Relaxed surfaces of P5Sc4Zr (P63/mmc)

Miller indices refer to the conventional cell with roughly a = 3.7 Å, c = 30.9 Å. A slab's termination, or an adsorbate's site, needn't be the most stable one. Unless it was free, the lattice is the bulk crystal's, which may come from another functional.

A (1 1 -2 20) slab (90 P, 72 Sc and 18 Zr atoms), relaxed in r2SCAN:
180
Lattice="6.4768 0 0 0 48.5031 0 0 0 24.5719" pbc="T T F"
P 3.028 2.723 7.356
P 5.12 7.618 7.383
P 5.474 22.082 7.443
P 3.449 26.975 7.356
P 1.356 31.869 7.383
P 1.003 46.333 7.443
P 0.771 12.44 7.452
P 0.935 17.166 7.541
P 5.706 36.691 7.452
P 5.542 41.418 7.541
Sc 3.989 5.212 7.608
Sc 2.488 29.464 7.608
Sc 1.941 0.326 7.652
Sc 6.092 10.034 7.742
Sc 0.042 19.723 7.744
Sc 4.535 24.578 7.652
Sc 0.385 34.285 7.742
Sc 6.434 43.974 7.744
Zr 1.805 14.835 7.867
Zr 4.672 39.086 7.867
P 6.34 1.21 8.621
P 1.932 6.109 8.596
P 0.136 25.461 8.621
P 4.545 30.361 8.596
Sc 1.029 3.612 8.731
P 4.007 10.962 8.669
P 4.105 15.59 8.666
P 2.156 20.556 8.688
Sc 5.448 27.864 8.731
P 2.47 35.214 8.669
P 2.371 39.842 8.666
P 4.321 44.808 8.688
Sc 3.134 8.467 8.808
Sc 1.018 22.973 8.801
Sc 3.343 32.718 8.808
Sc 5.459 47.225 8.801
Sc 3.016 18.082 8.89
Sc 3.461 42.334 8.89
Zr 5.253 13.258 8.975
Zr 1.224 37.51 8.975
Sc 4.182 2.213 9.712
P 5.247 4.628 9.736
Sc 6.271 7.067 9.741
Sc 2.295 26.465 9.712
P 1.229 28.88 9.736
Sc 0.206 31.318 9.741
P 0.908 9.454 9.847
Sc 4.312 21.587 9.811
P 3.28 24.002 9.802
P 5.568 33.705 9.847
Sc 2.164 45.839 9.811
P 3.197 48.253 9.802
Zr 1.912 11.903 9.947
P 5.269 19.116 9.879
Zr 4.565 36.154 9.947
P 1.208 43.367 9.879
Sc 6.282 16.729 9.97
Sc 0.194 40.981 9.97
P 0.867 14.342 10.131
P 5.609 38.593 10.131
Sc 0.96 0.762 11.029
P 2.021 3.175 11.028
Sc 3.045 5.624 10.996
Sc 5.517 25.014 11.029
P 4.455 27.427 11.028
Sc 3.432 29.876 10.996
P 4.145 8.021 11.084
Zr 5.241 10.468 11.131
Sc 1.068 20.137 11.128
P 0.026 22.555 11.116
P 2.332 32.273 11.084
Zr 1.235 34.72 11.131
Sc 5.409 44.389 11.128
P 6.451 46.806 11.116
Sc 3.111 15.265 11.225
P 2.037 17.682 11.193
Sc 3.365 39.516 11.225
P 4.44 41.934 11.193
P 4.104 12.849 11.264
P 2.373 37.101 11.264
Sc 6.283 4.165 12.132
Sc 0.194 28.416 12.132
P 5.258 1.725 12.185
P 0.888 6.567 12.169
Sc 2.239 23.552 12.236
P 1.218 25.977 12.185
P 5.589 30.818 12.169
Sc 4.238 47.804 12.236
Zr 1.941 8.99 12.286
Sc 4.238 18.679 12.336
P 3.238 21.116 12.286
Zr 4.535 33.241 12.286
Sc 2.239 42.931 12.336
P 3.238 45.367 12.286
P 0.888 11.413 12.403
Sc 6.283 13.815 12.44
P 5.258 16.255 12.387
P 5.589 35.665 12.403
Sc 0.194 38.067 12.44
P 1.218 40.506 12.387
Sc 3.111 2.715 13.347
P 4.104 5.13 13.308
Sc 3.365 26.967 13.347
P 2.373 29.382 13.308
P 2.037 0.297 13.379
Zr 5.241 7.512 13.44
Sc 5.409 22.094 13.444
P 4.44 24.549 13.379
Zr 1.235 31.763 13.44
Sc 1.068 46.346 13.444
P 4.145 9.958 13.488
P 2.021 14.805 13.544
Sc 0.96 17.217 13.543
P 6.451 19.677 13.456
P 2.332 34.21 13.488
P 4.455 39.056 13.544
Sc 5.517 41.469 13.543
P 0.026 43.928 13.456
Sc 3.045 12.356 13.576
Sc 3.432 36.607 13.576
P 0.867 3.638 14.441
P 5.609 27.89 14.441
Sc 6.282 1.251 14.602
Zr 1.912 6.077 14.625
Sc 0.194 25.502 14.602
Zr 4.565 30.329 14.625
P 0.908 8.526 14.725
P 1.208 23.116 14.693
P 5.568 32.778 14.725
P 5.269 47.367 14.693
Sc 6.271 10.913 14.831
P 5.247 13.352 14.836
P 3.197 18.23 14.77
Sc 2.164 20.644 14.761
Sc 0.206 35.165 14.831
P 1.229 37.603 14.836
P 3.28 42.481 14.77
Sc 4.312 44.895 14.761
Sc 4.182 15.767 14.86
Sc 2.295 40.018 14.86
Zr 5.253 4.722 15.596
Zr 1.224 28.973 15.596
Sc 3.461 24.149 15.682
Sc 3.016 48.401 15.682
Sc 3.134 9.513 15.764
Sc 1.029 14.368 15.841
Sc 5.459 19.258 15.771
Sc 3.343 33.765 15.764
Sc 5.448 38.619 15.841
Sc 1.018 43.51 15.771
P 4.105 2.389 15.906
P 4.007 7.018 15.903
P 4.321 21.675 15.884
P 2.371 26.641 15.906
P 2.47 31.269 15.903
P 2.156 45.927 15.884
P 1.932 11.871 15.976
P 6.34 16.77 15.951
P 4.545 36.122 15.976
P 0.136 41.022 15.951
Zr 1.805 3.145 16.705
Zr 4.672 27.397 16.705
Sc 6.092 7.946 16.83
Sc 6.434 22.509 16.828
Sc 0.385 32.198 16.83
Sc 0.042 46.76 16.828
Sc 1.941 17.653 16.92
Sc 4.535 41.905 16.92
P 0.935 0.814 17.031
Sc 3.989 12.767 16.964
P 5.542 25.065 17.031
Sc 2.488 37.019 16.964
P 0.771 5.54 17.12
P 1.003 20.15 17.129
P 5.706 29.792 17.12
P 5.474 44.401 17.129
P 5.12 10.362 17.189
P 3.028 15.257 17.216
P 1.356 34.614 17.189
P 3.449 39.508 17.216

A (10-12) slab (40 P, 32 Sc and 8 Zr atoms), relaxed in r2SCAN:
80
Lattice="3.7394 0 0 0 31.5628 0 0 0 31.9039" pbc="T T F"
Zr 1.87 22.21 8.046
P 0 20.445 8.209
P 0 23.847 8.837
Sc 1.87 18.862 9.219
P 0 17.134 9.713
Sc 0 28.316 10.191
Sc 1.87 24.786 10.41
Sc 1.87 15.509 10.603
Zr 0 21.724 10.708
P 0 1.35 10.843
P 0 13.748 11.129
P 1.87 29.593 11.084
P 1.87 19.97 11.514
P 0 26.27 11.582
Sc 1.87 12.116 12.017
Sc 1.87 2.45 12.158
Sc 0 18.27 12.222
P 1.87 23.024 12.166
Sc 0 31 12.501
P 0 10.347 12.565
P 1.87 16.561 12.954
Sc 1.87 27.597 13.049
P 0 3.839 13.429
Sc 1.87 8.729 13.467
Sc 0 24.306 13.506
Sc 0 14.832 13.632
Zr 1.87 21.072 13.921
P 1.87 0.567 13.962
P 0 6.983 14.038
P 0 28.914 14.331
P 1.87 13.13 14.388
Zr 1.87 5.173 14.709
P 0 19.332 14.677
P 1.87 25.652 14.799
Sc 0 11.402 15.074
Sc 0 1.892 15.281
P 0 22.373 15.315
Sc 1.87 17.619 15.39
Sc 1.87 30.192 15.719
P 1.87 9.705 15.84
P 0 15.877 16.063
Sc 0 26.953 16.185
Sc 0 7.963 16.514
P 1.87 3.209 16.589
Sc 1.87 23.69 16.623
Sc 1.87 14.18 16.83
P 0 31.493 17.105
P 1.87 6.25 17.227
Zr 0 20.409 17.195
P 0 12.452 17.516
P 1.87 28.231 17.573
P 1.87 18.599 17.866
P 0 25.015 17.942
Zr 0 4.51 17.983
Sc 1.87 10.75 18.272
Sc 1.87 1.276 18.398
Sc 0 16.853 18.437
P 1.87 21.743 18.475
Sc 0 29.548 18.855
P 0 9.021 18.95
P 1.87 15.235 19.339
Sc 1.87 26.145 19.403
P 0 2.558 19.738
Sc 1.87 7.312 19.682
Sc 0 23.132 19.746
Sc 0 13.466 19.887
P 1.87 30.875 20.322
P 0 5.612 20.39
P 1.87 11.834 20.775
P 0 27.552 20.82
P 1.87 24.232 21.06
Zr 1.87 3.858 21.196
Sc 0 10.073 21.301
Sc 0 0.796 21.494
Sc 1.87 28.829 21.713
P 1.87 8.448 22.191
Sc 0 6.72 22.685
P 1.87 1.735 23.067
P 1.87 5.137 23.695
Zr 0 3.372 23.858

A (10-17) slab (40 P, 32 Sc and 8 Zr atoms), relaxed in r2SCAN with the first 32 atoms held:
80
Lattice="3.7394 0 0 1.8697 38.3162 0 0 0 26.9822" pbc="T T F"
Sc 1.87 26.933 11.65
P 3.739 32.569 11.768
Sc 1.87 38.204 11.887
P 1.87 24.418 12.482
Sc 3.739 30.049 12.597
P 1.87 35.692 12.722
Zr 1.87 3.033 12.856
P 3.739 4.941 12.917
Sc 1.87 6.817 12.955
P 3.739 8.69 12.991
Sc 1.87 10.571 13.032
P 3.739 12.452 13.074
Sc 1.87 14.334 13.115
P 3.739 16.215 13.157
Sc 1.87 18.088 13.193
P 3.739 19.964 13.23
Zr 1.87 21.872 13.291
P 3.739 27.529 13.426
Sc 1.87 33.173 13.551
P 1.87 0.487 13.665
Sc 3.739 25.017 14.261
P 1.87 30.653 14.379
Sc 3.739 36.288 14.498
P 3.739 22.502 15.093
Sc 1.87 28.133 15.208
P 3.739 33.776 15.333
Zr 3.739 1.117 15.467
P 1.87 3.025 15.528
Sc 3.739 4.901 15.566
P 1.87 6.774 15.602
Sc 3.739 8.655 15.643
P 1.87 10.537 15.685
P 3.739 0.782 7.464
Sc 1.87 36.856 8.526
Sc 1.87 1.486 9.041
P 1.87 34.328 9.083
P 3.739 26.055 9.857
P 1.87 6.766 10.14
Sc 1.87 31.966 10.18
P 3.739 37.502 10.153
P 1.87 10.592 10.28
Sc 3.739 8.79 10.437
P 1.87 14.366 10.381
Zr 3.739 5.055 10.467
Sc 3.739 12.516 10.514
P 1.87 18.119 10.453
P 1.87 21.868 10.503
Sc 3.739 16.252 10.594
Sc 3.739 19.975 10.679
P 3.739 2.469 10.846
Zr 3.739 23.802 10.771
P 1.87 29.521 10.838
Sc 3.739 35.012 10.897
Sc 3.739 12.413 15.741
P 1.87 14.296 15.763
Sc 3.739 16.168 15.77
P 1.87 18.035 15.769
Zr 3.739 19.951 15.914
P 1.87 25.621 16.031
Sc 3.739 31.08 15.987
P 1.87 36.964 16.194
Sc 1.87 23.119 16.882
P 3.739 28.757 17.055
Sc 1.87 34.646 17.168
Sc 3.739 26.223 17.6
P 1.87 20.565 17.749
Zr 3.739 37.59 17.946
Sc 1.87 3.028 18.072
Sc 1.87 6.741 18.16
Sc 1.87 10.475 18.246
P 3.739 1.146 18.297
P 3.739 4.881 18.306
Sc 1.87 14.206 18.314
Zr 1.87 17.935 18.268
P 3.739 8.631 18.381
P 3.739 12.404 18.482
P 3.739 16.23 18.579
P 3.739 23.829 18.692
P 3.739 35.296 18.819
Sc 3.739 21.438 19.158

A (10-13) slab (40 P, 32 Sc and 8 Zr atoms), relaxed in r2SCAN with the first 45 atoms held:
80
Lattice="3.7394 0 0 1.8697 32.3828 0 0 0 29.9312" pbc="T T F"
Sc 3.739 17.192 11.716
P 3.739 31.761 11.771
P 1.87 28.497 11.876
Sc 1.87 7.418 12.037
P 3.739 25.232 11.981
P 1.87 21.984 12.091
P 1.87 15.407 12.286
P 3.739 5.63 12.606
Sc 3.739 13.614 12.854
Zr 1.87 3.805 13.164
Sc 3.739 0.515 13.261
P 1.87 11.819 13.421
Sc 3.739 29.643 13.369
Sc 1.87 26.379 13.473
Sc 3.739 23.124 13.581
Zr 1.87 19.834 13.678
Sc 3.739 10.025 13.988
P 3.739 18.009 14.236
P 1.87 8.231 14.556
P 1.87 1.655 14.751
Sc 1.87 16.221 14.805
P 1.87 30.789 14.861
P 3.739 27.525 14.966
Sc 3.739 6.447 15.126
P 1.87 24.261 15.071
P 3.739 21.012 15.18
P 3.739 14.436 15.375
P 1.87 4.659 15.695
Sc 1.87 12.642 15.943
Zr 3.739 2.833 16.253
Sc 3.739 31.926 16.35
P 3.739 10.848 16.51
Sc 1.87 28.672 16.458
Sc 3.739 25.407 16.563
Sc 1.87 22.152 16.671
Zr 3.739 18.863 16.768
Sc 1.87 9.054 17.078
P 1.87 17.037 17.325
P 3.739 7.26 17.645
P 3.739 0.684 17.84
Sc 3.739 15.249 17.894
P 3.739 29.818 17.95
P 1.87 26.554 18.055
Sc 1.87 5.475 18.215
P 3.739 23.289 18.16
P 3.739 19.769 7.954
Zr 1.87 21.553 7.975
P 3.739 0.52 8.792
Sc 1.87 18.066 8.79
P 3.739 29.233 8.796
P 3.739 23.095 8.939
P 3.739 16.283 9.126
Sc 1.87 14.558 9.866
Sc 1.87 30.65 10.115
Sc 1.87 1.459 10.264
P 3.739 12.74 10.26
Sc 3.739 27.51 10.531
Zr 3.739 20.793 10.56
Sc 1.87 23.937 10.587
Sc 1.87 11.007 10.979
P 1.87 18.959 11.18
P 3.739 9.162 11.364
P 3.739 2.661 11.679
P 1.87 20.038 18.271
P 1.87 13.505 18.571
P 3.739 3.703 18.752
Sc 3.739 11.66 18.951
Sc 3.739 27.757 19.279
Zr 1.87 1.866 19.379
Sc 1.87 31.1 19.381
Sc 1.87 24.192 19.561
P 1.87 9.925 19.673
Sc 3.739 21.259 19.778
Sc 3.739 8.11 20.065
P 1.87 6.384 20.805
P 3.739 31.942 21.018
Sc 3.739 4.601 21.14
P 1.87 22.362 21.149
Zr 3.739 1.12 21.958
P 1.87 2.903 21.98
